Relaxed point defects in TiSnO4 (Cmmm)

Each is one defect in a periodic cell, named by the atoms that it adds and removes. Nearby atoms may have rearranged, and its site needn't be the most stable one. Unless it was free, the lattice is the bulk crystal's, which may come from another functional.

Ni in place of one Ti atom (NiO52Sn13Ti12), loosely relaxed in HSE06:
78
Lattice="-6.6187 6.6434 3.0713 3.3094 3.3217 9.214 3.3094 9.9651 0" pbc="T T T"
Ni 0 0.002 0.005
O 0.001 1.199 1.481
Sn 0.004 3.289 1.507
O -0.012 5.389 1.523
O -0.007 7.874 1.523
Sn 0.049 9.956 1.524
O 0.005 12.043 1.517
O -1.34 3.294 3.047
O 1.338 3.302 3.051
O -4.729 6.648 3.066
O -2.017 6.65 3.063
Ti -0.013 6.641 3.123
O 1.962 6.659 3.057
O -5.265 9.977 3.056
Ti -3.294 9.977 3.127
O -1.333 9.971 3.051
O 1.344 9.959 3.076
Ti 3.31 9.964 3.088
O -1.963 13.279 3.064
Ti -0.002 13.29 3.125
Sn -0.009 3.315 4.591
O -0.01 5.395 4.576
Sn -3.357 6.647 4.6
Sn 3.31 6.653 4.597
O -0.01 7.879 4.591
O -3.309 8.733 4.595
O 3.316 8.723 4.585
Sn -0.005 9.964 4.6
O -3.303 11.217 4.601
O 3.306 11.205 4.58
O 0.004 12.048 4.604
Sn -3.314 13.322 4.589
O 0.005 14.53 4.589
O -3.308 15.411 4.551
O 1.349 3.325 6.117
O -1.974 6.642 6.125
O 1.971 6.617 6.139
O -1.347 9.966 6.135
O 1.342 9.962 6.131
O -1.97 13.311 6.127
O 1.975 13.292 6.142
Ti -0.014 6.643 6.202
Ti -3.312 9.977 6.187
Ti 3.31 9.97 6.188
Ti 0.014 13.285 6.197
O -1.342 16.612 6.152
O 3.309 4.529 7.72
O -0.006 5.399 7.668
Sn 3.313 6.629 7.677
O -0.005 7.883 7.655
O -3.304 8.732 7.684
O 3.306 8.718 7.656
Sn 0.004 9.966 7.666
O -3.314 11.211 7.672
O 3.31 11.204 7.657
O 0.008 12.048 7.663
Sn 3.355 13.282 7.669
O 0.011 14.531 7.681
Sn 0.008 16.61 7.675
O 1.962 6.65 9.201
O -1.35 9.971 9.192
O 1.329 9.958 9.215
O 5.268 9.954 9.208
O -1.963 13.266 9.209
O 2.016 13.279 9.206
O 4.728 13.285 9.206
O -1.334 16.63 9.214
O 1.34 16.636 9.218
Ti 0.002 6.639 9.276
Ti 3.292 9.943 9.272
Ti -3.312 9.961 9.259
Ti 0.013 13.292 9.273
O -0.008 7.886 10.742
Sn -0.048 9.97 10.745
O 0.006 12.05 10.734
O 0.011 14.536 10.727
Sn -0.005 16.627 10.758
O -0.001 18.726 10.789

Ni in place of one Ti atom (NiO52Sn13Ti12, charge -1, atomic moments summing to 1 μB), loosely relaxed in HSE06:
78
Lattice="-6.6187 6.6434 3.0713 3.3094 3.3217 9.214 3.3094 9.9651 0" pbc="T T T"
O 0.001 1.189 1.49
Sn 0.003 3.284 1.518
O -0.002 5.383 1.543
O 0.001 7.877 1.549
Sn 0.038 9.966 1.525
O 0 12.049 1.534
Ti -0.014 6.628 3.015
Ti 3.312 9.9 2.973
O -1.336 3.288 3.061
O 1.333 3.29 3.063
O -4.682 6.643 3.07
O -1.986 6.638 3.065
O 1.958 6.615 3.081
O -5.272 9.964 3.061
Ti -3.297 9.963 3.128
O -1.333 9.967 3.057
O 1.342 9.969 3.085
O -1.968 13.286 3.077
Ti -0.004 13.276 3.081
Sn -0.009 3.322 4.607
O -0.008 5.394 4.611
Sn -3.342 6.631 4.594
O -0.011 7.883 4.603
O -3.303 8.72 4.594
O 3.319 8.72 4.623
Sn -0.007 9.96 4.608
O -3.309 11.198 4.591
O 3.304 11.21 4.628
O 0.005 12.041 4.604
Sn -3.312 13.259 4.617
O 0.008 14.517 4.608
O -3.309 15.301 4.718
O 1.342 3.313 6.129
O -1.974 6.644 6.126
Ti -0.01 6.647 6.105
O 1.961 6.671 6.132
O -1.343 9.967 6.143
O 1.344 9.961 6.14
Ti 3.31 9.996 6.06
Ti -3.309 9.933 6.224
O -1.959 13.258 6.151
Ti 0.012 13.28 6.18
O 1.976 13.285 6.156
O -1.341 16.615 6.153
O 3.31 4.628 7.565
O -0.007 5.411 7.674
Sn 3.314 6.669 7.666
O -0.003 7.887 7.678
O -3.303 8.719 7.655
O 3.31 8.731 7.692
Sn 0.009 9.967 7.676
O -3.318 11.209 7.66
O 3.305 11.208 7.688
O 0.013 12.046 7.68
Sn -3.308 13.287 7.677
Sn 3.344 13.297 7.689
O 0.01 14.534 7.672
Sn 0.011 16.607 7.676
O 1.969 6.643 9.205
Ti 0.005 6.652 9.204
O -1.341 9.96 9.198
O 1.335 9.961 9.226
Ti 3.299 9.965 9.156
O 5.274 9.965 9.221
O -1.956 13.313 9.202
O 1.987 13.291 9.217
O 4.683 13.286 9.213
O -1.332 16.639 9.219
O 1.338 16.64 9.222
Ti -3.31 10.029 9.31
Ti 0.015 13.301 9.27
O 0.002 7.879 10.748
O 0.001 12.051 10.734
O 0.004 14.545 10.739
Sn -0.037 9.962 10.758
Sn -0.002 16.644 10.764
O 0.001 18.739 10.793
Ni -3.309 9.965 12.284

Ni in place of one Ti atom (NiO52Sn13Ti12, charge -2, atomic moments summing to 2 μB), loosely relaxed in HSE06:
78
Lattice="-6.6187 6.6434 3.0713 3.3094 3.3217 9.214 3.3094 9.9651 0" pbc="T T T"
Sn 0.003 3.326 1.548
O 0.007 5.395 1.534
O -0.002 7.876 1.547
Sn 0.017 9.963 1.529
O -0.004 12.053 1.547
O -0.001 1.3 1.666
Ti 3.31 9.961 2.942
Ti -0.005 6.644 3.021
O -1.353 3.356 3.085
O 1.346 3.351 3.083
O -4.606 6.637 3.067
O -1.944 6.633 3.067
O 1.962 6.617 3.08
O -5.28 9.956 3.073
Ti -3.31 9.962 3.143
O -1.345 9.967 3.059
O 1.329 9.963 3.086
O -1.97 13.297 3.067
Ti -0.005 13.289 3.08
Sn -0.004 3.328 4.61
O -0.001 5.404 4.622
Sn -3.325 6.643 4.592
O -0.005 7.886 4.603
O -3.299 8.729 4.597
O 3.303 8.71 4.64
Sn -0.005 9.962 4.603
O -3.308 11.215 4.581
O 0.002 12.042 4.6
Sn -3.312 13.281 4.612
O 0.003 14.517 4.619
O 3.303 11.223 4.654
O -3.311 15.308 4.733
Ti 3.314 9.967 6.04
O 1.329 3.327 6.132
O -1.966 6.641 6.126
Ti 0.001 6.64 6.114
O 1.96 6.669 6.136
O -1.337 9.97 6.138
O 1.338 9.958 6.143
O -1.958 13.259 6.147
Ti -3.312 9.963 6.244
Ti 0.001 13.288 6.172
O 1.967 13.288 6.157
O -1.327 16.602 6.151
O 3.313 4.621 7.549
O -3.301 8.706 7.629
O -3.301 11.219 7.643
O -0.001 5.411 7.663
Sn 3.314 6.647 7.671
O -0.001 7.886 7.683
O 3.309 8.713 7.702
Sn 0.007 9.966 7.679
O 3.3 11.199 7.686
O 0.007 12.042 7.68
Sn -3.308 13.287 7.677
Sn 3.326 13.285 7.69
O 0.002 14.525 7.661
Sn 0.005 16.602 7.672
Ti 3.312 9.965 9.141
Ti 0.007 6.639 9.206
O 1.971 6.631 9.216
O -1.327 9.965 9.197
O 1.345 9.962 9.223
O 5.281 9.972 9.21
O -1.961 13.311 9.203
O 1.946 13.296 9.216
O 4.607 13.292 9.215
O -1.344 16.578 9.2
O 1.355 16.572 9.197
Ti -3.309 9.968 9.341
Ti 0.006 13.285 9.264
O 0.003 18.629 10.616
O 0.005 7.876 10.735
O 0.004 12.052 10.736
O -0.006 14.534 10.748
Sn -0.001 16.603 10.735
Sn -0.015 9.965 10.755
Ni -3.309 9.964 12.284

Ni in place of one Ti atom (NiO52Sn13Ti12, charge -4, atomic moments summing to 3.8 μB), loosely relaxed in HSE06:
78
Lattice="-6.6187 6.6434 3.0713 3.3094 3.3217 9.214 3.3094 9.9651 0" pbc="T T T"
O 0.006 5.36 1.417
O -0.008 7.916 1.439
Sn -0.001 3.314 1.533
Sn 0.026 9.979 1.514
O -0.002 12.054 1.556
O -0.012 1.291 1.672
Ti -3.305 9.948 3.035
Ti 3.309 9.947 2.963
O -1.34 3.373 3.079
O 1.332 3.363 3.081
O -4.63 6.617 3.076
O -1.966 6.618 3.077
Ti -0.007 6.636 3.068
O 1.974 6.62 3.081
O -5.286 9.928 3.066
O -1.325 9.947 3.06
O 1.328 9.941 3.083
O -1.963 13.324 3.076
Ti -0.003 13.311 3.099
Sn -0.006 3.294 4.618
Sn -3.335 6.656 4.593
O -3.31 8.73 4.631
O 3.307 8.709 4.638
Sn -0.004 9.982 4.607
O -3.306 11.214 4.617
O 0.009 12.044 4.56
Sn -3.305 13.267 4.616
O 0.01 14.53 4.595
O 0 5.353 4.715
O -0.007 7.927 4.698
O 3.305 11.206 4.65
O -3.31 15.306 4.738
O 1.341 3.31 6.133
Ti -0.005 6.635 6.074
O -1.974 6.658 6.124
O 1.959 6.665 6.137
O -1.34 9.973 6.142
O 1.342 9.955 6.141
Ti 3.311 9.954 6.106
O -1.956 13.264 6.145
Ti -3.31 9.975 6.177
Ti 0.007 13.294 6.209
O 1.976 13.271 6.16
O -1.339 16.619 6.15
O 3.311 4.623 7.544
O -3.303 8.722 7.633
O -3.305 11.22 7.645
O 0.008 12.002 7.585
O 0.001 14.576 7.568
O -0.008 5.398 7.689
Sn 3.306 6.661 7.669
O -0.007 7.885 7.723
O 3.308 8.715 7.666
Sn 0.006 9.947 7.676
O 3.312 11.198 7.652
Sn -3.309 13.286 7.676
Sn 3.337 13.272 7.691
Sn 0.008 16.635 7.665
Ti 0.004 6.618 9.182
O 1.964 6.604 9.208
O -1.326 9.987 9.2
O 1.327 9.982 9.223
Ti 3.307 9.98 9.247
O 5.288 10 9.217
O -1.973 13.309 9.202
Ti 0.008 13.292 9.215
O 1.967 13.311 9.207
O 4.632 13.311 9.207
O -1.331 16.565 9.202
O 1.342 16.556 9.204
Ti -3.307 9.981 9.319
O 0.014 18.637 10.611
O 0.004 7.875 10.727
Sn 0.002 16.615 10.749
Sn -0.025 9.949 10.769
O 0.01 12.012 10.844
O -0.005 14.568 10.866
Ni -3.308 9.965 12.284
